Relaxed structures: Pnma BaH2(100) on I-42d AgGaTe2(101)

4 cells of BaH2(100) on 3 of AgGaTe2(101), with [001] along [11-1]; the film is strained by +4.4% and −4.3% in the plane and +0.3% along its normal. The learned potential PET-MAD placed the film on the substrate, for up to three pairs of terminations. DFT then relaxed up to 6 Å on each side of the interface, with the rest of the substrate held and the rest of the film rigid, and the same atoms of each slab alone.

The interface (24 Ag, 48 Ba, 24 Ga, 96 H and 48 Te atoms), relaxed in r2SCAN+rVV10:
240
Lattice="-3.1598 6.8112 0 -15.799 -6.8112 0 0 0 56" pbc="T T F"
Te -14.139 -5.548 7.23
Te -10.979 1.263 7.23
Te -4.66 1.263 7.23
Te -14.206 -1.323 8.171
Te -7.886 -1.323 8.171
Te -4.727 5.488 8.171
Ga -13.032 -3.6 8.44
Ga -9.872 3.211 8.44
Ga -3.552 3.211 8.44
Ga -15.827 -6.21 9.098
Ga -12.667 0.601 9.098
Ga -6.348 0.601 9.098
Te -10.935 -4.075 9.862
Te -7.775 2.736 9.862
Te -1.456 2.736 9.862
Ag -15.658 -1.855 10.478
Ag -9.338 -1.854 10.478
Ag -6.178 4.957 10.478
Te -17.527 0.058 11.238
Te -11.207 0.058 11.238
Te -4.888 0.058 11.238
Ag -12.67 -4.686 11.942
Ag -9.51 2.125 11.942
Ag -3.191 2.126 11.942
Te -14.219 -2.536 12.756
Te -7.9 -2.535 12.756
Te -4.74 4.276 12.756
Ga -12.639 -0.518 13.357
Ga -6.32 -0.518 13.357
Ga -3.16 6.293 13.357
Te -14.107 1.551 14.057
Te -7.788 1.551 14.057
Te -1.468 1.551 14.057
Ga -15.799 -3.191 14.756
Ga -9.479 -3.191 14.756
Ga -6.32 3.62 14.756
Te -17.379 -1.173 15.357
Te -11.059 -1.174 15.357
Te -4.74 -1.173 15.357
Ag -15.799 0.948 16.156
Ag -9.479 0.948 16.156
Ag -3.16 0.948 16.156
Te -14.331 -3.794 16.856
Te -11.171 3.017 16.856
Te -4.852 3.017 16.856
Ag -12.639 -1.725 17.556
Ag -6.32 -1.725 17.556
Ag -3.16 5.086 17.556
Te -14.219 0.396 18.355
Te -7.899 0.396 18.355
Te -1.58 0.396 18.355
Ga -15.799 -4.398 18.955
Ga -12.639 2.414 18.955
Ga -6.32 2.414 18.955
Te -17.267 -2.328 19.655
Te -10.947 -2.328 19.655
Te -7.788 4.483 19.655
Ga -15.799 -0.259 20.355
Ga -9.479 -0.259 20.355
Ga -3.16 -0.259 20.355
Te -14.219 -5.053 20.956
Te -11.059 1.758 20.956
Te -4.74 1.758 20.956
Ag -12.639 -2.932 21.754
Ag -9.479 3.88 21.754
Ag -3.16 3.879 21.754
Te -14.331 -0.863 22.454
Te -8.011 -0.863 22.454
Te -4.852 5.949 22.454
Ag -15.799 -5.604 23.154
Ag -12.639 1.207 23.154
Ag -6.32 1.207 23.154
Te -17.328 -3.468 23.876
Te -11.033 -3.449 23.902
Te -7.891 3.323 23.98
Ga -15.825 -1.428 24.519
Ga -9.5 -1.42 24.574
Ga -6.256 5.313 24.604
Te -4.569 0.609 25.192
Te -17.3 0.615 25.288
Te -11.069 0.55 25.421
Ga -12.616 -4.132 25.867
Ga -3.071 2.659 25.868
Ga -9.495 2.611 25.95
Te -14.231 -2.082 26.479
Te -7.859 -2.11 26.547
Te -4.45 4.814 26.477
Ag -6.649 0.351 26.885
Ag -15.222 -6.511 27.788
Ag -12.608 -0.137 27.763
Te -11.313 -4.591 28.029
Te -1.897 1.771 27.977
Ag -16.387 -2.532 28.06
Ag -10.209 -2.086 28.061
Te -8.26 2.094 28.179
Ag -6.053 3.86 28.445
H -10.226 -0.803 29.2
H -12.885 -0.396 29.52
H -17.933 0.275 29.49
H -16.72 -2.107 29.725
H -5.161 2.881 29.735
H -6.347 5.255 29.722
Ba -3.509 4.872 30.402
Ba -15.334 -0.032 30.58
Ba -11.47 1.68 30.625
Ba -8.079 -0.826 30.743
Ba -3.985 0.783 30.712
Ba -15.796 -4.364 30.824
Ba -11.873 -2.474 30.921
H -10.006 3.807 31.019
H -13.916 2.016 31.241
Ba -7.493 3.38 31.24
H -14.393 -2.309 31.352
H -6.467 1.047 31.392
H -2.49 2.748 31.407
H -10.438 -0.457 31.513
H -1.242 0.106 32.017
H -13.406 -4.963 32.157
H -9.233 -2.955 32.284
H -17.125 -1.528 32.418
H -5.069 -1.209 32.461
H -12.999 -0.114 32.537
H -9.143 1.667 32.544
H -5.11 3.631 32.577
H -3.923 0.999 33.349
H -15.883 -4.189 33.412
H -7.93 -0.74 33.374
H -11.909 -2.509 33.531
Ba -14.39 -2.144 33.981
Ba -10.429 -0.449 34.028
Ba -6.426 1.198 34.004
Ba -13.958 2.093 34.017
Ba -2.56 3.043 33.966
Ba -14.787 -6.375 34.138
Ba -6.933 -2.956 34.056
Ba -2.896 -1.187 34.173
H -15.431 0.079 34.724
H -11.481 1.781 34.724
H -7.532 3.484 34.724
H -3.582 5.187 34.724
H -13.48 -4.13 35.568
H -9.53 -2.427 35.568
H -5.58 -0.724 35.568
H -1.631 0.978 35.568
H -16.644 -2.396 35.88
H -12.695 -0.693 35.88
H -8.745 1.01 35.88
H -4.795 2.712 35.88
H -17.853 0.204 36.719
H -13.904 1.907 36.719
H -9.954 3.61 36.719
H -6.004 5.313 36.719
Ba -15.343 -0.155 37.325
Ba -11.394 1.548 37.325
Ba -7.444 3.251 37.325
Ba -3.494 4.954 37.325
Ba -15.738 -4.412 37.504
Ba -11.788 -2.709 37.504
Ba -7.838 -1.007 37.504
Ba -3.889 0.696 37.504
H -14.299 -2.35 38.107
H -10.349 -0.647 38.107
H -6.4 1.056 38.107
H -2.45 2.759 38.107
H -13.093 -4.951 38.948
H -9.143 -3.249 38.948
H -5.194 -1.546 38.948
H -1.244 0.157 38.948
H -17.036 -1.579 39.258
H -13.086 0.124 39.258
H -9.136 1.827 39.258
H -5.187 3.53 39.258
H -15.825 -4.179 40.105
H -11.875 -2.476 40.105
H -7.926 -0.773 40.105
H -3.976 0.93 40.105
Ba -14.387 -2.116 40.707
Ba -10.437 -0.414 40.707
Ba -6.487 1.289 40.707
Ba -2.537 2.992 40.707
Ba -17.942 0.436 40.889
Ba -13.992 2.139 40.889
Ba -10.043 3.842 40.889
Ba -6.093 5.545 40.889
H -15.431 0.079 41.491
H -11.481 1.781 41.491
H -7.532 3.484 41.491
H -3.582 5.187 41.491
H -13.48 -4.13 42.336
H -9.53 -2.427 42.336
H -5.58 -0.724 42.336
H -1.631 0.978 42.336
H -16.644 -2.396 42.647
H -12.695 -0.693 42.647
H -8.745 1.01 42.647
H -4.795 2.712 42.647
H -17.853 0.204 43.487
H -13.904 1.907 43.487
H -9.954 3.61 43.487
H -6.004 5.313 43.487
Ba -15.37 -0.122 44.141
Ba -11.42 1.581 44.141
Ba -7.47 3.283 44.141
Ba -3.521 4.986 44.141
Ba -15.743 -4.42 44.266
Ba -11.793 -2.718 44.266
Ba -7.843 -1.015 44.266
Ba -3.894 0.688 44.266
H -14.317 -2.337 44.82
H -10.367 -0.634 44.82
H -6.418 1.069 44.82
H -2.468 2.772 44.82
H -13.138 -4.902 45.723
H -9.189 -3.199 45.723
H -5.239 -1.496 45.723
H -1.289 0.207 45.723
H -17.051 -1.555 46.115
H -13.101 0.148 46.115
H -9.152 1.85 46.115
H -5.202 3.553 46.115
H -15.821 -4.144 46.859
H -11.872 -2.441 46.859
H -7.922 -0.739 46.859
H -3.972 0.964 46.859
Ba -14.351 -2.156 47.402
Ba -10.401 -0.453 47.402
Ba -6.451 1.25 47.402
Ba -2.501 2.952 47.402
Ba -14.826 -6.301 47.875
Ba -10.876 -4.598 47.875
Ba -6.926 -2.895 47.875
Ba -2.977 -1.192 47.875
H -15.39 -0.036 48.384
H -11.441 1.667 48.384
H -7.491 3.37 48.384
H -3.541 5.073 48.384
H -13.436 -4.134 48.777
H -9.486 -2.431 48.777
H -5.537 -0.729 48.777
H -1.587 0.974 48.777

The strained slab of Pnma BaH2(100) alone (48 Ba and 96 H atoms), relaxed in r2SCAN+rVV10:
144
Lattice="-3.1598 6.8112 0 -15.799 -6.8112 0 0 0 33.6" pbc="T T F"
H -16.728 -2.397 7.16
H -12.778 -0.692 7.16
H -8.83 1.01 7.163
H -4.88 2.712 7.162
H -17.926 0.321 7.506
H -13.976 2.025 7.512
H -10.026 3.727 7.521
H -6.077 5.429 7.521
Ba -15.333 -0.239 8.067
Ba -11.383 1.464 8.071
Ba -7.433 3.166 8.073
Ba -3.482 4.869 8.069
Ba -15.808 -4.38 8.524
Ba -11.859 -2.676 8.525
Ba -7.91 -0.972 8.528
Ba -3.96 0.731 8.529
H -14.328 -2.403 9.065
H -10.379 -0.701 9.067
H -6.428 1.002 9.069
H -2.477 2.706 9.066
H -13.099 -4.989 9.814
H -9.152 -3.284 9.819
H -5.198 -1.582 9.822
H -1.248 0.12 9.817
H -17.02 -1.639 10.161
H -13.069 0.062 10.162
H -9.118 1.763 10.164
H -5.168 3.464 10.163
H -15.838 -4.209 11.095
H -11.89 -2.506 11.096
H -7.939 -0.803 11.099
H -3.988 0.899 11.101
Ba -14.407 -2.13 11.661
Ba -10.457 -0.428 11.662
Ba -6.506 1.274 11.664
Ba -2.556 2.978 11.662
Ba -17.938 0.39 11.795
Ba -13.988 2.093 11.795
Ba -10.038 3.795 11.795
Ba -6.088 5.497 11.794
H -15.453 0.061 12.417
H -11.503 1.764 12.417
H -7.554 3.467 12.417
H -3.604 5.17 12.417
H -13.502 -4.147 13.261
H -9.552 -2.445 13.261
H -5.603 -0.742 13.261
H -1.653 0.961 13.261
H -16.667 -2.413 13.572
H -12.717 -0.711 13.572
H -8.767 0.992 13.572
H -4.817 2.695 13.572
H -17.876 0.187 14.412
H -13.926 1.89 14.412
H -9.976 3.593 14.412
H -6.026 5.295 14.412
Ba -15.366 -0.172 15.017
Ba -11.416 1.531 15.017
Ba -7.466 3.233 15.017
Ba -3.516 4.936 15.017
Ba -15.76 -4.43 15.197
Ba -11.81 -2.727 15.197
Ba -7.861 -1.024 15.197
Ba -3.911 0.679 15.197
H -14.321 -2.367 15.8
H -10.371 -0.664 15.8
H -6.422 1.038 15.8
H -2.472 2.741 15.8
H -13.115 -4.969 16.641
H -9.165 -3.266 16.641
H -5.216 -1.563 16.641
H -1.266 0.14 16.641
H -17.058 -1.596 16.951
H -13.108 0.107 16.951
H -9.158 1.809 16.951
H -5.209 3.512 16.951
H -15.847 -4.196 17.798
H -11.898 -2.493 17.798
H -7.948 -0.791 17.798
H -3.998 0.912 17.798
Ba -14.409 -2.134 18.4
Ba -10.459 -0.431 18.4
Ba -6.509 1.272 18.4
Ba -2.56 2.975 18.4
Ba -17.964 0.419 18.582
Ba -14.015 2.122 18.582
Ba -10.065 3.825 18.582
Ba -6.115 5.527 18.582
H -15.453 0.061 19.184
H -11.503 1.764 19.184
H -7.554 3.467 19.184
H -3.604 5.17 19.184
H -13.502 -4.147 20.029
H -9.552 -2.445 20.029
H -5.603 -0.742 20.029
H -1.653 0.961 20.029
H -16.667 -2.413 20.34
H -12.717 -0.711 20.34
H -8.767 0.992 20.34
H -4.817 2.695 20.34
H -17.876 0.187 21.18
H -13.926 1.89 21.18
H -9.976 3.593 21.18
H -6.026 5.295 21.18
Ba -15.392 -0.14 21.834
Ba -11.442 1.563 21.834
Ba -7.492 3.266 21.834
Ba -3.543 4.969 21.834
Ba -15.765 -4.438 21.959
Ba -11.815 -2.735 21.959
Ba -7.866 -1.032 21.959
Ba -3.916 0.67 21.959
H -14.339 -2.354 22.513
H -10.389 -0.651 22.513
H -6.44 1.052 22.513
H -2.49 2.754 22.513
H -13.161 -4.919 23.415
H -9.211 -3.216 23.415
H -5.261 -1.513 23.415
H -1.311 0.19 23.415
H -17.073 -1.573 23.808
H -13.124 0.13 23.808
H -9.174 1.833 23.808
H -5.224 3.536 23.808
H -15.844 -4.162 24.552
H -11.894 -2.459 24.552
H -7.944 -0.756 24.552
H -3.994 0.947 24.552
Ba -14.373 -2.174 25.095
Ba -10.423 -0.471 25.095
Ba -6.473 1.232 25.095
Ba -2.523 2.935 25.095
Ba -14.848 -6.318 25.568
Ba -10.898 -4.615 25.568
Ba -6.949 -2.912 25.568
Ba -2.999 -1.21 25.568
H -15.413 -0.053 26.076
H -11.463 1.65 26.076
H -7.513 3.352 26.076
H -3.563 5.055 26.076
H -13.459 -4.151 26.47
H -9.509 -2.449 26.47
H -5.559 -0.746 26.47
H -1.609 0.957 26.47

The interface (24 Ag, 48 Ba, 24 Ga, 96 H and 48 Te atoms), relaxed in r2SCAN+rVV10:
240
Lattice="-3.1598 6.8112 0 -15.799 -6.8112 0 0 0 56" pbc="T T F"
Te -11.688 -2.787 7.202
Te -8.528 4.024 7.202
Te -2.209 4.024 7.202
Ag -15.964 -4.25 7.926
Ag -12.804 2.561 7.926
Ag -6.484 2.561 7.926
Ag -16.153 -1.406 8.631
Ag -9.834 -1.406 8.631
Ag -3.514 -1.406 8.631
Te -14.064 -5.615 9.113
Te -10.905 1.196 9.113
Te -4.585 1.196 9.113
Ga -12.554 -3.451 9.562
Ga -9.394 3.36 9.562
Ga -3.075 3.361 9.562
Te -14.069 -1.418 10.377
Te -7.75 -1.418 10.377
Te -4.59 5.393 10.377
Ga -15.785 -6.113 11.055
Ga -12.625 0.698 11.055
Ga -6.306 0.698 11.055
Te -11.052 -4.105 11.643
Te -7.892 2.707 11.643
Te -1.572 2.707 11.643
Ag -15.799 -1.984 12.46
Ag -9.479 -1.984 12.46
Ag -6.32 4.827 12.46
Te -17.491 0.085 13.16
Te -11.171 0.085 13.16
Te -4.852 0.085 13.16
Ag -12.639 -4.657 13.86
Ag -9.479 2.155 13.86
Ag -3.16 2.155 13.86
Te -14.219 -2.536 14.659
Te -7.9 -2.535 14.659
Te -4.74 4.276 14.659
Ga -12.639 -0.518 15.259
Ga -6.32 -0.518 15.259
Ga -3.16 6.293 15.259
Te -14.107 1.551 15.959
Te -7.788 1.551 15.959
Te -1.468 1.551 15.959
Ga -15.799 -3.191 16.659
Ga -9.479 -3.191 16.659
Ga -6.32 3.62 16.659
Te -17.379 -1.173 17.26
Te -11.059 -1.174 17.26
Te -4.74 -1.173 17.26
Ag -15.799 0.948 18.058
Ag -9.479 0.948 18.058
Ag -3.16 0.948 18.058
Te -14.331 -3.794 18.758
Te -11.171 3.017 18.758
Te -4.852 3.017 18.758
Ag -12.639 -1.725 19.458
Ag -6.32 -1.725 19.458
Ag -3.16 5.086 19.458
Te -14.219 0.396 20.257
Te -7.899 0.396 20.257
Te -1.58 0.396 20.257
Ga -15.799 -4.398 20.858
Ga -12.639 2.414 20.858
Ga -6.32 2.414 20.858
Te -17.267 -2.328 21.557
Te -10.947 -2.328 21.557
Te -7.788 4.483 21.557
Ga -15.799 -0.259 22.257
Ga -9.479 -0.259 22.257
Ga -3.16 -0.259 22.257
Te -14.219 -5.053 22.858
Te -11.059 1.758 22.858
Te -4.74 1.758 22.858
Ag -12.766 -2.851 23.585
Ag -9.59 3.944 23.59
Ag -3.237 3.949 23.657
Te -14.347 -0.768 24.374
Te -7.979 -0.753 24.356
Te -1.686 -0.725 24.391
Ag -12.429 1.148 25.188
Ag -6.155 1.221 25.195
Ag -15.484 -5.68 25.312
Te -11.033 -3.587 25.584
Te -17.292 -3.536 25.744
Te -7.854 3.359 25.662
Ga -9.493 -1.638 26.312
Ga -15.88 -1.429 26.396
Ga -3.279 -1.362 26.38
Te -10.859 0.404 27.279
Te -4.642 0.664 27.458
Te -17.117 0.521 27.577
Ga -9.355 2.556 27.628
Ga -3.124 2.832 27.719
Ga -11.719 -4.496 28.042
H -12.92 -1.028 28.039
Te -13.962 -2.357 28.109
Te -7.973 -2.479 28.271
Te -4.8 4.779 28.292
H -8.5 2.32 28.968
H -2.237 2.734 29.077
H -9.364 -0.475 29.997
Ba -10.744 -2.511 30.807
H -4.553 -1.227 30.831
Ba -3.053 0.735 30.825
Ba -14.897 -4.289 30.93
Ba -14.566 0.076 30.915
Ba -10.518 1.629 30.945
H -0.573 0.514 31.025
Ba -6.665 3.351 30.986
Ba -2.639 5.086 30.954
Ba -7.099 -0.859 31.09
H -12.451 -4.493 31.194
H -15.965 -2.028 31.318
H -12.094 -0.375 31.296
H -4.112 3.025 31.337
H -8.419 -2.897 31.532
H -8.066 1.392 31.563
H -13.204 2.053 32.347
H -17.143 0.39 32.355
H -5.307 5.513 32.385
H -5.34 0.853 32.543
H -1.499 2.568 32.515
H -9.093 3.79 32.455
H -13.533 -2.555 32.621
H -9.514 -0.815 32.736
H -14.551 -0.083 33.467
H -10.585 1.592 33.537
H -2.677 5.008 33.499
H -6.589 3.294 33.553
Ba -12.058 -0.406 34.024
Ba -4.128 2.988 34.047
Ba -12.407 -4.671 34.127
Ba -15.975 -2.09 34.051
Ba -8.126 1.32 34.132
Ba -8.475 -3.016 34.164
Ba -4.498 -1.312 34.18
Ba -0.566 0.405 34.157
H -14.925 -4.324 34.77
H -10.975 -2.621 34.77
H -7.025 -0.918 34.77
H -3.075 0.785 34.77
H -16.876 -0.115 35.615
H -12.926 1.588 35.615
H -8.976 3.29 35.615
H -5.027 4.993 35.615
H -13.711 -1.849 35.926
H -9.761 -0.146 35.926
H -5.812 1.557 35.926
H -1.862 3.259 35.926
H -12.502 -4.449 36.766
H -8.552 -2.747 36.766
H -4.603 -1.044 36.766
H -0.653 0.659 36.766
Ba -15.012 -4.09 37.371
Ba -11.063 -2.388 37.371
Ba -7.113 -0.685 37.371
Ba -3.163 1.018 37.371
Ba -14.618 0.167 37.55
Ba -10.668 1.87 37.55
Ba -6.718 3.573 37.55
Ba -2.768 5.276 37.55
H -16.056 -1.895 38.153
H -12.107 -0.193 38.153
H -8.157 1.51 38.153
H -4.207 3.213 38.153
H -17.263 0.706 38.994
H -13.313 2.409 38.994
H -9.363 4.112 38.994
H -5.413 5.815 38.994
H -13.32 -2.666 39.304
H -9.37 -0.963 39.304
H -5.42 0.739 39.304
H -1.471 2.442 39.304
H -14.53 -0.066 40.151
H -10.581 1.637 40.151
H -6.631 3.339 40.151
H -2.681 5.042 40.151
Ba -15.969 -2.129 40.754
Ba -12.019 -0.426 40.754
Ba -8.069 1.277 40.754
Ba -4.12 2.98 40.754
Ba -12.413 -4.682 40.935
Ba -8.464 -2.979 40.935
Ba -4.514 -1.276 40.935
Ba -0.564 0.427 40.935
H -14.925 -4.324 41.537
H -10.975 -2.621 41.537
H -7.025 -0.918 41.537
H -3.075 0.785 41.537
H -16.876 -0.115 42.382
H -12.926 1.588 42.382
H -8.976 3.29 42.382
H -5.027 4.993 42.382
H -13.711 -1.849 42.693
H -9.761 -0.146 42.693
H -5.812 1.557 42.693
H -1.862 3.259 42.693
H -12.502 -4.449 43.533
H -8.552 -2.747 43.533
H -4.603 -1.044 43.533
H -0.653 0.659 43.533
Ba -14.986 -4.123 44.188
Ba -11.036 -2.42 44.188
Ba -7.086 -0.717 44.188
Ba -3.137 0.986 44.188
Ba -14.613 0.176 44.313
Ba -10.663 1.878 44.313
Ba -6.713 3.581 44.313
Ba -2.764 5.284 44.313
H -16.038 -1.909 44.867
H -12.089 -0.206 44.867
H -8.139 1.497 44.867
H -4.189 3.2 44.867
H -17.217 0.656 45.769
H -13.267 2.359 45.769
H -9.318 4.062 45.769
H -5.368 5.765 45.769
H -13.304 -2.69 46.161
H -9.355 -0.987 46.161
H -5.405 0.716 46.161
H -1.455 2.419 46.161
H -14.534 -0.101 46.905
H -10.584 1.602 46.905
H -6.635 3.305 46.905
H -2.685 5.008 46.905
Ba -16.005 -2.089 47.448
Ba -12.055 -0.386 47.448
Ba -8.105 1.317 47.448
Ba -4.156 3.019 47.448
Ba -12.37 -4.756 47.921
Ba -8.42 -3.053 47.921
Ba -4.47 -1.35 47.921
Ba -0.521 0.353 47.921
H -14.965 -4.209 48.43
H -11.015 -2.506 48.43
H -7.066 -0.804 48.43
H -3.116 0.899 48.43
H -16.919 -0.111 48.823
H -12.97 1.592 48.823
H -9.02 3.295 48.823
H -5.07 4.997 48.823
